Relaxed crystal structures

Eu2CoRhN2 (Pmmm), relaxed in r2SCAN:
{"group": "Pmmm", "cell": {"a": 3.663, "b": 3.775, "c": 7.142}, "sites": [["Eu", "2q", 0, 0, 0.2465], ["Co", "1f", 0.5, 0.5, 0], ["Rh", "1h", 0.5, 0.5, 0.5], ["N", "1d", 0.5, 0, 0.5], ["N", "1e", 0, 0.5, 0]]}

MnCoRhSn (F-43m), relaxed in r2SCAN:
{"group": "F-43m", "cell": {"a": 6.137}, "sites": [["Sn", "4a", 0, 0, 0], ["Mn", "4b", 0.5, 0.5, 0.5], ["Co", "4c", 0.25, 0.25, 0.25], ["Rh", "4d", 0.75, 0.75, 0.75]]}

Fe4CoRh3 (Im-3m), relaxed in r2SCAN:
{"group": "Im-3m", "cell": {"a": 5.926}, "sites": [["Co", "2a", 0, 0, 0], ["Rh", "6b", 0, 0.5, 0.5], ["Fe", "8c", 0.25, 0.25, 0.25]]}

Co2RhPt (P4/mmm), relaxed in r2SCAN:
{"group": "P4/mmm", "cell": {"a": 3.779, "c": 3.654}, "sites": [["Rh", "1a", 0, 0, 0], ["Pt", "1c", 0.5, 0.5, 0], ["Co", "2e", 0, 0.5, 0.5]]}

CoRhPd6 (Fm-3m), relaxed in r2SCAN:
{"group": "Fm-3m", "cell": {"a": 7.747}, "sites": [["Co", "4a", 0, 0, 0], ["Rh", "4b", 0.5, 0.5, 0.5], ["Pd", "24d", 0, 0.25, 0.25]]}

Fe4CoRhPd2 (I4/mmm), relaxed in r2SCAN:
{"group": "I4/mmm", "cell": {"a": 5.617, "c": 6.712}, "sites": [["Co", "2a", 0, 0, 0], ["Rh", "2b", 0, 0, 0.5], ["Pd", "4c", 0, 0.5, 0], ["Fe", "8f", 0.25, 0.25, 0.25]]}

Fe6CoRh (I4/mmm), relaxed in r2SCAN:
{"group": "I4/mmm", "cell": {"a": 5.787, "c": 5.757}, "sites": [["Co", "2a", 0, 0, 0], ["Rh", "2b", 0, 0, 0.5], ["Fe", "4c", 0, 0.5, 0], ["Fe", "8f", 0.25, 0.25, 0.25]]}

FeCoRh2 (Fm-3m), relaxed in r2SCAN:
{"group": "Fm-3m", "cell": {"a": 5.953}, "sites": [["Fe", "4a", 0, 0, 0], ["Co", "4b", 0.5, 0.5, 0.5], ["Rh", "8c", 0.25, 0.25, 0.25]]}

FeCo3Rh4 (Im-3m), relaxed in r2SCAN:
{"group": "Im-3m", "cell": {"a": 5.932}, "sites": [["Fe", "2a", 0, 0, 0], ["Co", "6b", 0, 0.5, 0.5], ["Rh", "8c", 0.25, 0.25, 0.25]]}

FeCo3Rh4 (Im-3m), relaxed in PBE:
{"group": "Im-3m", "cell": {"a": 5.956}, "sites": [["Fe", "2a", 0, 0, 0], ["Co", "6b", 0, 0.5, 0.5], ["Rh", "8c", 0.25, 0.25, 0.25]]}
